Relaxed structures from a DFT study of C on Te's site in free-standing monolayer GaTe

They can include metastable forms and reference structures, such as a clean host or a free molecule. Learned potentials proposed many of the starting structures, and made any amorphous part.

A slab (CGa72Te71, charge +2), relaxed in rev-vdW-DF2:
144
Lattice="24.6431 0 0 -12.3216 21.3416 0 0 0 21" pbc="T T F"
Te 0.001 2.381 7.872
Te 4.117 2.379 8.039
Te 20.529 2.378 8.041
Te -6.132 20.153 8.03
Te 6.133 20.152 8.024
Te 8.218 2.371 8.074
Te 12.321 2.373 8.096
Te 16.425 2.37 8.074
Te -2.06 5.917 8.107
Te 2.064 5.918 8.102
Te 6.184 5.931 8.07
Te 10.275 5.928 8.095
Te 14.367 5.928 8.095
Te 18.46 5.931 8.075
Te -4.118 9.498 8.093
Te 0.001 9.517 8.084
Te 4.119 9.497 8.09
Te 8.221 9.489 8.085
Te 12.321 9.482 8.086
Te 16.422 9.49 8.085
Te -6.159 13.043 8.08
Te 6.16 13.042 8.079
Te 10.261 13.026 8.096
Te 14.382 13.027 8.096
Te -2.056 13.061 8.071
Te 2.057 13.061 8.07
Te -8.195 16.593 8.112
Te -4.096 16.596 8.072
Te 0 16.603 8.074
Te 4.097 16.596 8.07
Te 8.196 16.593 8.108
Te 12.321 16.58 8.131
Te -10.26 20.179 8.122
Te -2.047 20.156 8.068
Te 2.047 20.156 8.067
Te 10.26 20.178 8.117
Ga 4.172 0.016 9.314
Ga 20.472 0.012 9.314
Ga -0.001 0.102 9.289
Ga -2.002 3.496 9.289
Ga 2.006 3.498 9.289
Ga 6.163 3.556 9.335
Ga 18.481 3.553 9.334
Ga 0.004 7.135 9.305
Ga 4.135 7.114 9.327
Ga 20.511 7.115 9.327
Ga -2.063 10.7 9.345
Ga 2.067 10.699 9.345
Ga -10.253 17.791 9.328
Ga -6.126 17.805 9.345
Ga 6.128 17.805 9.343
Ga 10.252 17.791 9.328
Ga -4.094 21.339 9.346
Ga 4.096 21.336 9.345
Ga 10.265 3.555 9.368
Ga 14.378 3.554 9.368
Ga 8.228 7.12 9.362
Ga 12.32 7.116 9.377
Ga 16.413 7.121 9.362
Ga 6.178 10.677 9.369
Ga 10.273 10.653 9.379
Ga 14.369 10.653 9.379
Ga 18.465 10.679 9.37
Ga -4.108 14.235 9.364
Ga 0.001 14.24 9.359
Ga 4.11 14.235 9.362
Ga 8.207 14.21 9.369
Ga 12.321 14.185 9.363
Ga 16.436 14.209 9.371
Ga -2.047 17.791 9.358
Ga 2.048 17.791 9.357
Ga 0.001 21.336 9.361
Ga 4.15 0.02 11.771
Ga 8.217 0.002 11.804
Ga 16.429 -0.002 11.803
Ga 20.493 0.016 11.769
Ga -0.001 0.43 11.838
Ga -1.694 3.32 11.801
Ga 1.692 3.322 11.797
Ga 18.55 3.55 11.792
Ga 6.093 3.553 11.792
Ga 10.246 3.553 11.83
Ga 14.395 3.553 11.829
Ga 0.003 7.119 11.781
Ga 4.097 7.055 11.791
Ga 8.217 7.114 11.824
Ga 12.32 7.113 11.835
Ga 16.423 7.115 11.824
Ga 20.549 7.056 11.792
Ga -2.062 10.691 11.808
Ga 2.066 10.69 11.807
Ga 6.167 10.662 11.828
Ga 10.27 10.652 11.836
Ga 14.371 10.653 11.836
Ga 18.475 10.664 11.829
Ga -4.11 14.234 11.82
Ga 0.001 14.237 11.817
Ga 4.111 14.234 11.819
Ga 8.213 14.222 11.831
Ga 12.321 14.191 11.829
Ga 16.43 14.221 11.833
Ga -10.286 17.846 11.803
Ga -6.135 17.811 11.808
Ga -2.05 17.794 11.817
Ga 2.052 17.793 11.816
Ga 6.136 17.811 11.805
Ga 10.285 17.846 11.802
Ga 0 21.338 11.819
C -0.001 2.371 12.162
Te -1.991 5.787 12.933
Te 1.995 5.786 12.936
Te -10.329 20.294 12.941
Te 10.328 20.294 12.944
Te 3.956 2.383 13
Te 20.685 2.379 12.999
Te 0.001 9.479 13.04
Te -8.224 16.645 13.044
Te 8.224 16.645 13.045
Te 12.321 16.615 13.024
Te 8.154 2.369 13.081
Te 12.321 2.369 13.093
Te 16.488 2.367 13.078
Te 6.147 5.912 13.076
Te 10.261 5.924 13.105
Te 14.381 5.924 13.104
Te 18.496 5.911 13.071
Te -4.085 9.442 13.058
Te 4.086 9.44 13.059
Te 8.209 9.478 13.116
Te 12.321 9.48 13.128
Te 16.433 9.478 13.116
Te -6.154 13.043 13.114
Te -2.055 13.047 13.099
Te 2.056 13.046 13.099
Te 6.154 13.042 13.112
Te 10.263 13.037 13.108
Te 14.38 13.037 13.109
Te -4.108 16.606 13.098
Te 0.001 16.604 13.099
Te 4.11 16.606 13.097
Te -6.167 20.174 13.094
Te -2.06 20.164 13.1
Te 2.062 20.163 13.098
Te 6.168 20.172 13.096

A slab (CGa72Te71, charge +1, net moment 1 μB), relaxed in r2SCAN+rVV10:
144
Lattice="24.3866 0 0 -12.1933 21.1194 0 0 0 21" pbc="T T F"
Te 0.088 2.283 7.659
Te -10.123 19.84 7.895
Te 4.164 2.327 7.961
Te -6.03 19.891 8.025
Te 10.065 19.893 7.983
Te 8.212 2.346 8.121
Te 6.133 5.907 8.108
Te 2.012 5.97 8.069
Te -8.104 16.356 8.092
Te -4.037 16.384 8.135
Te 12.179 16.375 8.063
Te -1.983 19.931 8.135
Te 12.276 2.352 8.202
Te 10.207 5.875 8.166
Te -0.027 9.393 8.174
Te 4.061 9.42 8.161
Te 8.14 9.4 8.162
Te 12.217 9.373 8.204
Te -6.067 12.833 8.211
Te -2.034 12.87 8.217
Te 2.025 12.903 8.186
Te 6.093 12.903 8.175
Te 10.156 12.889 8.166
Te 14.24 12.866 8.17
Te 0.011 16.414 8.183
Te 4.058 16.424 8.182
Te 8.104 16.408 8.153
Te 2.059 19.958 8.208
Te 6.077 19.958 8.168
Te 16.389 2.357 8.306
Te 18.362 5.824 8.323
Te 14.284 5.856 8.259
Te -4.011 9.265 8.312
Te 16.295 9.341 8.262
Te 20.589 2.378 8.58
Te -1.94 5.61 8.588
Ga 2.061 3.487 9.014
Ga 12.217 21.067 9.032
Ga -8.121 21.054 9.159
Ga 6.137 3.525 9.269
Ga 4.072 7.048 9.343
Ga -6.087 17.563 9.342
Ga 10.175 17.599 9.323
Ga 14.225 17.559 9.28
Ga -4.043 21.092 9.335
Ga 10.221 3.53 9.419
Ga 8.166 7.055 9.404
Ga 2.012 10.558 9.44
Ga 6.103 10.564 9.435
Ga 10.172 10.556 9.442
Ga 16.271 14.045 9.421
Ga 4.063 14.076 9.439
Ga 8.128 14.075 9.428
Ga 12.199 14.067 9.397
Ga -2.031 17.588 9.415
Ga 6.093 17.606 9.427
Ga 0.014 21.116 9.447
Ga 14.295 3.511 9.511
Ga 12.221 7.036 9.472
Ga 16.305 7.013 9.547
Ga 0.033 7.097 9.488
Ga -6.058 10.506 9.516
Ga -2.016 10.546 9.513
Ga 14.243 10.545 9.472
Ga -4.061 14.067 9.452
Ga -0.002 14.072 9.455
Ga 2.035 17.598 9.45
Ga 8.134 21.024 9.454
Ga 4.086 21.104 9.502
Ga 18.4 3.517 9.633
Ga 20.373 6.944 9.641
Ga -1.395 3.135 9.652
Ga -0.23 0.534 11.378
Ga 1.409 3.454 11.398
C -0.453 2.597 11.464
Ga -8.203 21.112 11.597
Ga 5.956 3.536 11.709
Ga 10.198 17.696 11.75
Ga 14.132 17.728 11.7
Ga 10.124 3.53 11.845
Ga 3.997 6.986 11.774
Ga 8.122 7.047 11.831
Ga 12.186 14.114 11.824
Ga 16.222 14.134 11.847
Ga -6.133 17.617 11.768
Ga -2.06 17.607 11.842
Ga -4.105 21.111 11.765
Ga 12.167 0 11.871
Ga 14.216 3.516 11.939
Ga 12.179 7.044 11.898
Ga 0.001 7.131 11.91
Ga 6.084 10.548 11.861
Ga -6.102 10.574 11.944
Ga -2.03 10.572 11.941
Ga 2.01 10.568 11.869
Ga 10.153 10.569 11.869
Ga 14.215 10.58 11.898
Ga -4.086 14.104 11.877
Ga -0.011 14.085 11.882
Ga 4.061 14.081 11.864
Ga 8.135 14.105 11.855
Ga 2.022 17.601 11.877
Ga 6.087 17.608 11.857
Ga 8.088 21.046 11.877
Ga 4.06 21.105 11.93
Ga 18.272 3.573 12.049
Ga 16.247 7.046 11.978
Ga 20.26 7.032 12.056
Ga -1.858 3.419 12.501
Te 3.714 2.388 12.624
Te -10.387 20.215 12.73
Te 1.936 5.658 12.9
Te 10.31 20.126 12.925
Te 7.993 2.35 12.98
Te 6.041 5.838 13.008
Te 12.19 16.499 13.03
Te -8.218 16.55 13.013
Te -6.205 20.001 12.953
Te 12.134 2.342 13.142
Te 10.12 5.862 13.125
Te 4.027 9.319 13.079
Te 8.112 9.377 13.12
Te 12.175 9.398 13.148
Te 2.033 12.91 13.132
Te 6.098 12.908 13.118
Te 10.166 12.933 13.108
Te -6.133 12.964 13.14
Te 14.204 12.953 13.117
Te -0.029 16.442 13.124
Te 4.065 16.424 13.125
Te -4.12 16.474 13.094
Te 8.181 16.5 13.062
Te -2.098 19.964 13.089
Te 16.238 2.321 13.229
Te 20.317 2.263 13.244
Te 14.191 5.867 13.194
Te -4.059 9.417 13.24
Te 0.013 9.427 13.222
Te 16.237 9.415 13.195
Te -2.052 12.941 13.157
Te 1.997 19.943 13.152
Te 6.083 19.916 13.193
Te -1.981 5.907 13.272
Te 18.245 5.887 13.341

A slab (CGa72Te71, charge +1, net moment 1 μB), relaxed in rev-vdW-DF2:
144
Lattice="24.6431 0 0 -12.3216 21.3416 0 0 0 21" pbc="T T F"
Te 0.002 2.377 7.876
Te 6.14 20.149 8.04
Te -6.137 20.151 8.047
Te 4.115 2.38 8.053
Te 8.216 2.374 8.081
Te 12.322 2.375 8.103
Te 16.427 2.371 8.086
Te 20.531 2.374 8.061
Te -2.055 5.922 8.101
Te 2.064 5.925 8.081
Te 6.178 5.934 8.06
Te 10.272 5.929 8.1
Te 14.37 5.928 8.101
Te 18.465 5.932 8.076
Te -4.112 9.493 8.098
Te 0.003 9.511 8.07
Te 4.114 9.489 8.089
Te 8.218 9.487 8.099
Te 12.321 9.484 8.102
Te 16.424 9.488 8.1
Te -6.161 13.042 8.098
Te 6.162 13.042 8.1
Te 10.264 13.035 8.104
Te 14.379 13.034 8.104
Te -2.055 13.054 8.087
Te 2.057 13.053 8.085
Te -8.205 16.595 8.105
Te -4.1 16.596 8.087
Te 0.001 16.601 8.091
Te 4.103 16.597 8.087
Te 8.206 16.597 8.101
Te 12.32 16.584 8.104
Te -10.265 20.169 8.11
Te -2.047 20.157 8.084
Te 2.05 20.156 8.085
Te 10.264 20.166 8.099
Ga 4.151 0.011 9.319
Ga 20.493 -0.001 9.322
Ga -0.004 0.095 9.293
Ga -1.993 3.503 9.292
Ga 1.999 3.512 9.29
Ga 6.16 3.567 9.342
Ga 18.485 3.558 9.344
Ga 0.011 7.135 9.314
Ga 4.128 7.107 9.339
Ga 20.52 7.109 9.339
Ga -10.266 17.786 9.341
Ga 10.264 17.789 9.343
Ga 8.222 0.002 9.355
Ga 12.323 -0.001 9.372
Ga 10.263 3.556 9.376
Ga 14.379 3.555 9.377
Ga 8.217 7.113 9.369
Ga 12.319 7.113 9.383
Ga 16.42 7.116 9.371
Ga -2.052 10.684 9.356
Ga 2.062 10.683 9.356
Ga 6.166 10.67 9.378
Ga 10.269 10.663 9.385
Ga 14.371 10.663 9.385
Ga 18.475 10.673 9.379
Ga -8.213 14.221 9.38
Ga -4.107 14.232 9.374
Ga 0.003 14.233 9.37
Ga 4.108 14.232 9.374
Ga 8.212 14.224 9.38
Ga 12.321 14.208 9.373
Ga -6.142 17.797 9.356
Ga -2.05 17.79 9.37
Ga 2.053 17.789 9.37
Ga 6.145 17.799 9.356
Ga 4.106 21.336 9.356
Ga 4.133 0.015 11.775
Ga 8.211 0.005 11.813
Ga 12.322 0.001 11.828
Ga 16.438 -0.001 11.814
Ga 20.512 0.006 11.775
Ga -0.003 0.431 11.826
Ga -1.689 3.331 11.805
Ga 1.69 3.335 11.794
Ga 6.091 3.564 11.796
Ga 10.245 3.554 11.836
Ga 14.396 3.553 11.837
Ga 18.552 3.556 11.8
Ga 4.091 7.049 11.796
Ga 0.009 7.118 11.779
Ga 8.206 7.106 11.829
Ga 12.319 7.11 11.841
Ga 16.43 7.11 11.83
Ga 20.556 7.051 11.799
Ga -2.051 10.674 11.815
Ga 2.06 10.672 11.814
Ga 6.155 10.654 11.837
Ga 10.266 10.662 11.842
Ga 14.374 10.663 11.842
Ga 18.485 10.659 11.838
Ga -8.219 14.235 11.839
Ga -4.108 14.231 11.83
Ga 0.003 14.229 11.828
Ga 4.109 14.231 11.83
Ga 8.219 14.238 11.839
Ga 12.321 14.216 11.834
Ga -10.299 17.842 11.806
Ga -6.151 17.803 11.815
Ga -2.053 17.792 11.828
Ga 2.056 17.791 11.828
Ga 6.154 17.805 11.816
Ga 10.296 17.846 11.806
C 0.002 2.374 12.166
Te 3.957 2.385 12.992
Te 20.687 2.378 12.993
Te -1.985 5.791 12.952
Te 1.992 5.788 12.964
Te -10.338 20.291 12.956
Te 10.339 20.29 12.968
Te 8.152 2.373 13.087
Te 12.321 2.372 13.103
Te 16.489 2.37 13.086
Te 6.143 5.914 13.099
Te 10.258 5.925 13.113
Te 14.382 5.924 13.113
Te 18.499 5.913 13.088
Te -4.08 9.437 13.072
Te 4.081 9.432 13.079
Te 0.003 9.469 13.07
Te 8.208 9.475 13.115
Te 12.321 9.482 13.124
Te 16.434 9.477 13.116
Te -6.158 13.042 13.113
Te -2.054 13.038 13.104
Te 2.056 13.036 13.105
Te 6.159 13.041 13.11
Te 10.267 13.045 13.114
Te 14.376 13.045 13.116
Te -8.234 16.648 13.069
Te -4.113 16.606 13.104
Te 0.001 16.602 13.106
Te 4.116 16.606 13.104
Te 8.235 16.65 13.074
Te 12.32 16.62 13.068
Te -6.173 20.172 13.092
Te -2.062 20.165 13.104
Te 2.064 20.165 13.103
Te 6.175 20.17 13.102

A slab (CGa72Te71), relaxed in rev-vdW-DF2:
144
Lattice="24.6431 0 0 -12.3216 21.3416 0 0 0 21" pbc="T T F"
Te 0.001 2.373 7.896
Te 0 9.498 8.036
Te -6.15 20.15 8.037
Te 6.15 20.149 8.037
Te 4.103 2.374 8.067
Te 8.21 2.373 8.077
Te 12.322 2.376 8.093
Te 16.434 2.373 8.077
Te 20.541 2.374 8.069
Te -2.054 5.924 8.068
Te 2.054 5.924 8.066
Te 6.167 5.931 8.054
Te 10.269 5.928 8.093
Te 14.375 5.928 8.093
Te 18.476 5.931 8.054
Te -4.106 9.48 8.077
Te 4.107 9.48 8.077
Te 8.215 9.485 8.093
Te 12.322 9.485 8.095
Te 16.429 9.485 8.093
Te -6.165 13.04 8.094
Te -2.056 13.042 8.075
Te 2.056 13.042 8.075
Te 6.165 13.04 8.094
Te 10.268 13.042 8.093
Te 14.375 13.042 8.094
Te -8.218 16.602 8.077
Te -4.108 16.597 8.075
Te 0 16.599 8.078
Te 4.108 16.597 8.075
Te 8.219 16.602 8.077
Te 12.322 16.592 8.054
Te -10.273 20.159 8.071
Te -2.052 20.158 8.075
Te 2.053 20.157 8.075
Te 10.274 20.159 8.072
Ga 0 0.08 9.307
Ga -1.985 3.519 9.305
Ga 1.989 3.521 9.304
Ga 6.15 3.565 9.339
Ga 18.493 3.565 9.339
Ga 0.001 7.132 9.315
Ga 4.11 7.1 9.338
Ga 20.533 7.1 9.339
Ga -2.047 10.666 9.343
Ga 2.047 10.666 9.343
Ga -6.161 17.793 9.344
Ga 6.162 17.793 9.344
Ga 10.281 17.788 9.34
Ga 14.362 17.789 9.339
Ga -8.199 21.333 9.317
Ga -4.115 21.338 9.343
Ga 4.115 21.337 9.344
Ga 8.199 21.333 9.317
Ga 12.322 -0.002 9.357
Ga 10.26 3.554 9.365
Ga 14.384 3.554 9.365
Ga 8.207 7.109 9.36
Ga 12.322 7.113 9.371
Ga 16.437 7.109 9.36
Ga -6.154 10.665 9.365
Ga 6.154 10.665 9.365
Ga 10.267 10.671 9.371
Ga 14.376 10.671 9.371
Ga -8.216 14.237 9.366
Ga -4.105 14.229 9.357
Ga 0 14.225 9.352
Ga 4.106 14.229 9.357
Ga 8.217 14.237 9.366
Ga 12.322 14.237 9.361
Ga -2.055 17.786 9.352
Ga 2.055 17.785 9.352
Ga 4.11 -0.001 11.771
Ga 8.198 0 11.801
Ga 12.322 0 11.813
Ga 16.446 -0.001 11.801
Ga 20.534 -0.001 11.772
Ga 0.001 0.429 11.818
Ga -1.682 3.343 11.815
Ga 1.681 3.343 11.81
Ga 6.082 3.563 11.792
Ga 10.242 3.552 11.824
Ga 14.401 3.552 11.824
Ga 18.559 3.563 11.793
Ga 4.075 7.043 11.791
Ga 20.568 7.043 11.792
Ga 0.001 7.116 11.769
Ga 8.196 7.103 11.818
Ga 12.321 7.11 11.828
Ga 16.447 7.103 11.819
Ga -6.144 10.651 11.824
Ga -2.045 10.656 11.801
Ga 2.045 10.656 11.801
Ga 6.144 10.65 11.824
Ga 10.265 10.672 11.828
Ga 14.379 10.672 11.828
Ga -4.107 14.228 11.813
Ga 0 14.222 11.81
Ga 4.107 14.228 11.813
Ga 12.322 14.248 11.819
Ga -8.223 14.252 11.824
Ga 8.223 14.252 11.824
Ga -6.169 17.799 11.801
Ga -2.058 17.787 11.81
Ga 2.058 17.787 11.81
Ga 6.169 17.799 11.802
Ga 10.313 17.846 11.793
Ga 14.33 17.846 11.792
C 0 2.372 12.186
Te 3.957 2.375 12.986
Te 20.685 2.375 12.987
Te -1.982 5.798 12.985
Te 1.983 5.797 12.986
Te -10.345 20.281 12.986
Te 10.346 20.281 12.986
Te 8.152 2.37 13.074
Te 12.321 2.371 13.088
Te 16.491 2.37 13.074
Te 6.137 5.914 13.096
Te 10.257 5.925 13.097
Te 14.386 5.925 13.097
Te 18.506 5.914 13.097
Te -4.075 9.431 13.073
Te 4.075 9.431 13.073
Te 0 9.464 13.083
Te 8.206 9.477 13.097
Te 12.322 9.485 13.104
Te 16.437 9.477 13.097
Te -6.161 13.042 13.088
Te -2.054 13.03 13.083
Te 2.054 13.03 13.083
Te 6.161 13.042 13.088
Te 10.27 13.053 13.097
Te 14.373 13.053 13.097
Te -4.118 16.605 13.083
Te 0 16.599 13.083
Te 4.118 16.605 13.083
Te 12.322 16.625 13.097
Te -8.245 16.653 13.074
Te 8.245 16.653 13.075
Te -6.179 20.166 13.084
Te -2.064 20.162 13.083
Te 2.064 20.162 13.083
Te 6.179 20.166 13.085

A slab (CGa72Te71, charge -1, net moment 1 μB), relaxed in rev-vdW-DF2:
144
Lattice="24.6431 0 0 -12.3216 21.3416 0 0 0 21" pbc="T T F"
Te 0 2.371 7.889
Te 4.097 2.372 8.048
Te 20.546 2.373 8.047
Te -2.05 5.919 8.048
Te 2.05 5.919 8.048
Te -10.274 20.164 8.048
Te 10.274 20.164 8.048
Te 8.208 2.374 8.094
Te 12.321 2.375 8.105
Te 16.435 2.374 8.094
Te 6.158 5.927 8.08
Te 10.267 5.928 8.107
Te 14.376 5.928 8.107
Te 18.485 5.927 8.08
Te -4.107 9.478 8.094
Te 0 9.492 8.061
Te 4.107 9.478 8.095
Te 8.213 9.484 8.107
Te 12.322 9.485 8.112
Te 16.43 9.484 8.107
Te -6.164 13.04 8.105
Te -2.056 13.043 8.089
Te 2.056 13.043 8.09
Te 6.164 13.04 8.106
Te 10.268 13.043 8.107
Te 14.375 13.043 8.107
Te -8.22 16.603 8.094
Te -4.107 16.597 8.089
Te 0 16.599 8.095
Te 4.107 16.597 8.09
Te 8.22 16.603 8.095
Te 12.321 16.602 8.08
Te -6.154 20.152 8.06
Te -2.052 20.157 8.089
Te 2.052 20.157 8.089
Te 6.155 20.152 8.06
Ga 4.099 0.005 9.325
Ga 20.544 0.005 9.325
Ga 0 0.081 9.34
Ga -1.984 3.517 9.34
Ga 1.984 3.517 9.34
Ga 6.123 3.546 9.35
Ga 18.52 3.546 9.349
Ga -4.079 7.086 9.349
Ga 0 7.104 9.325
Ga 4.079 7.087 9.35
Ga -10.278 17.822 9.349
Ga 10.278 17.822 9.35
Ga 10.257 3.551 9.378
Ga 14.386 3.551 9.378
Ga 8.199 7.105 9.373
Ga 12.322 7.109 9.383
Ga 16.444 7.105 9.373
Ga -6.15 10.665 9.378
Ga -2.045 10.663 9.357
Ga 2.045 10.663 9.357
Ga 6.15 10.665 9.379
Ga 10.264 10.673 9.383
Ga 14.379 10.673 9.383
Ga -8.214 14.24 9.378
Ga -4.105 14.229 9.37
Ga 0 14.224 9.366
Ga 4.105 14.229 9.37
Ga 8.214 14.24 9.379
Ga 12.322 14.246 9.373
Ga -6.163 17.797 9.357
Ga -2.057 17.786 9.366
Ga 2.057 17.786 9.366
Ga 6.163 17.796 9.357
Ga -4.119 21.338 9.357
Ga 0 21.339 9.37
Ga 4.118 21.338 9.357
Ga 4.087 0.012 11.783
Ga 8.195 -0.001 11.814
Ga 12.322 -0.001 11.826
Ga 16.449 -0.001 11.814
Ga 20.556 0.012 11.783
Ga 0 0.444 11.811
Ga -1.669 3.335 11.811
Ga 1.669 3.336 11.81
Ga 6.059 3.544 11.806
Ga 10.241 3.548 11.836
Ga 14.402 3.548 11.835
Ga 18.584 3.544 11.805
Ga -4.045 7.032 11.805
Ga 4.045 7.032 11.806
Ga 0 7.09 11.783
Ga 8.189 7.099 11.83
Ga 12.322 7.107 11.84
Ga 16.454 7.099 11.83
Ga -6.14 10.651 11.835
Ga -2.043 10.654 11.814
Ga 2.043 10.654 11.814
Ga 6.14 10.651 11.836
Ga 10.262 10.674 11.84
Ga 14.382 10.674 11.84
Ga -4.106 14.228 11.826
Ga 0 14.221 11.824
Ga 4.106 14.229 11.827
Ga -8.221 14.256 11.836
Ga 8.221 14.256 11.836
Ga 12.322 14.257 11.83
Ga -6.17 17.803 11.814
Ga -2.059 17.788 11.823
Ga 2.059 17.788 11.824
Ga 6.17 17.802 11.814
Ga -10.308 17.879 11.806
Ga 10.308 17.879 11.806
C 0 2.372 12.256
Te 3.96 2.373 13.025
Te 20.682 2.373 13.025
Te -1.982 5.801 13.025
Te 1.982 5.801 13.026
Te -10.342 20.282 13.025
Te 10.343 20.282 13.025
Te 8.154 2.372 13.08
Te 12.322 2.371 13.1
Te 16.489 2.372 13.08
Te 6.13 5.91 13.093
Te 10.256 5.924 13.107
Te 14.387 5.924 13.107
Te 18.513 5.91 13.093
Te -4.077 9.433 13.08
Te 4.077 9.433 13.081
Te 0 9.46 13.085
Te 8.205 9.477 13.107
Te 12.322 9.485 13.111
Te 16.438 9.477 13.107
Te -6.16 13.042 13.1
Te -2.054 13.031 13.095
Te 2.054 13.031 13.095
Te 6.16 13.042 13.1
Te 10.27 13.055 13.107
Te 14.373 13.055 13.107
Te -4.117 16.604 13.095
Te 0 16.599 13.094
Te 4.117 16.604 13.095
Te 12.322 16.635 13.094
Te -8.245 16.651 13.08
Te 8.245 16.651 13.08
Te -6.182 20.169 13.085
Te -2.063 20.162 13.095
Te 2.063 20.162 13.095
Te 6.183 20.169 13.085

A slab (CGa72Te71, charge -2), relaxed in rev-vdW-DF2:
144
Lattice="24.6431 0 0 -12.3216 21.3416 0 0 0 21" pbc="T T F"
Te 0 2.371 7.929
Te 4.098 2.364 8.001
Te 20.545 2.364 8.001
Te -2.043 5.923 8.002
Te 2.043 5.924 8.002
Te 0 9.491 8.039
Te -10.267 20.167 8.002
Te -6.156 20.153 8.037
Te 6.156 20.153 8.038
Te 10.267 20.167 8.002
Te 8.21 2.373 8.062
Te 12.322 2.374 8.071
Te 16.433 2.373 8.063
Te 6.15 5.922 8.055
Te 10.265 5.926 8.074
Te 14.378 5.926 8.074
Te 18.493 5.922 8.055
Te -4.107 9.48 8.063
Te 4.107 9.48 8.063
Te 8.211 9.484 8.074
Te 12.322 9.485 8.081
Te 16.432 9.484 8.074
Te -6.164 13.04 8.071
Te -2.056 13.044 8.058
Te 2.056 13.044 8.058
Te 6.164 13.04 8.071
Te 10.268 13.045 8.074
Te 14.375 13.045 8.074
Te -8.219 16.601 8.063
Te -4.106 16.596 8.057
Te 0 16.599 8.064
Te 4.106 16.596 8.058
Te 8.219 16.601 8.063
Te 12.321 16.61 8.054
Te -2.051 20.156 8.057
Te 2.051 20.156 8.057
Ga 4.085 0.013 9.298
Ga 20.558 0.013 9.299
Ga 6.107 3.53 9.314
Ga 10.256 3.547 9.343
Ga 14.387 3.547 9.344
Ga 18.537 3.529 9.314
Ga -4.056 7.08 9.315
Ga 0 7.088 9.299
Ga 4.057 7.08 9.315
Ga 8.191 7.1 9.337
Ga 12.322 7.106 9.347
Ga 16.453 7.1 9.337
Ga -6.146 10.665 9.344
Ga -2.043 10.661 9.326
Ga 2.043 10.661 9.326
Ga 6.146 10.665 9.344
Ga 10.261 10.674 9.348
Ga 14.382 10.674 9.348
Ga -8.212 14.243 9.344
Ga -4.105 14.229 9.336
Ga 0 14.223 9.333
Ga 4.105 14.229 9.336
Ga 8.212 14.243 9.344
Ga 12.322 14.255 9.337
Ga -10.272 17.844 9.314
Ga -6.164 17.798 9.325
Ga -2.058 17.787 9.332
Ga 2.058 17.787 9.332
Ga 6.163 17.798 9.326
Ga 10.272 17.844 9.315
Ga -4.12 21.337 9.325
Ga 0 21.339 9.336
Ga 4.12 21.337 9.325
Ga 0 0.058 9.379
Ga -2.004 3.527 9.38
Ga 2.004 3.527 9.379
Ga 4.074 0.019 11.761
Ga 8.193 -0.002 11.782
Ga 16.449 -0.002 11.782
Ga 20.57 0.02 11.762
Ga 0 0.53 11.833
Ga -1.597 3.293 11.835
Ga 1.596 3.294 11.834
Ga 6.037 3.526 11.773
Ga 10.239 3.544 11.8
Ga 14.404 3.544 11.801
Ga 18.606 3.526 11.773
Ga -4.019 7.022 11.774
Ga 4.019 7.022 11.774
Ga 0 7.075 11.762
Ga 8.18 7.094 11.794
Ga 12.322 7.103 11.804
Ga 16.463 7.094 11.794
Ga -6.136 10.652 11.801
Ga -2.042 10.653 11.783
Ga 2.042 10.653 11.783
Ga 6.135 10.652 11.801
Ga 10.259 10.676 11.805
Ga 14.384 10.676 11.805
Ga -4.105 14.229 11.793
Ga 0 14.22 11.791
Ga 4.105 14.229 11.793
Ga -8.218 14.259 11.801
Ga 8.218 14.259 11.801
Ga 12.322 14.267 11.794
Ga -6.17 17.803 11.782
Ga -2.06 17.788 11.79
Ga 2.06 17.788 11.79
Ga 6.17 17.803 11.783
Ga -10.303 17.907 11.773
Ga 10.303 17.907 11.774
Ga 0 21.339 11.793
C 0 2.372 12.471
Te 3.968 2.367 13.016
Te 8.156 2.373 13.043
Te 16.487 2.373 13.043
Te 20.675 2.367 13.017
Te -1.981 5.81 13.017
Te 1.981 5.81 13.017
Te 6.123 5.906 13.047
Te 18.52 5.906 13.048
Te -4.08 9.434 13.044
Te 4.08 9.434 13.044
Te 0 9.468 13.049
Te -8.245 16.648 13.043
Te 8.245 16.648 13.044
Te 12.322 16.643 13.048
Te -6.176 20.164 13.049
Te 6.176 20.164 13.048
Te -10.334 20.279 13.015
Te 10.335 20.279 13.016
Te 12.321 2.37 13.065
Te 10.254 5.923 13.068
Te 14.389 5.923 13.069
Te 8.203 9.475 13.069
Te 12.321 9.485 13.071
Te 16.44 9.476 13.069
Te -6.16 13.042 13.065
Te -2.055 13.033 13.061
Te 2.055 13.033 13.061
Te 6.16 13.042 13.065
Te 10.271 13.056 13.069
Te 14.372 13.056 13.069
Te -4.115 16.602 13.06
Te 0 16.599 13.057
Te 4.115 16.602 13.061
Te -2.06 20.161 13.06
Te 2.06 20.161 13.06
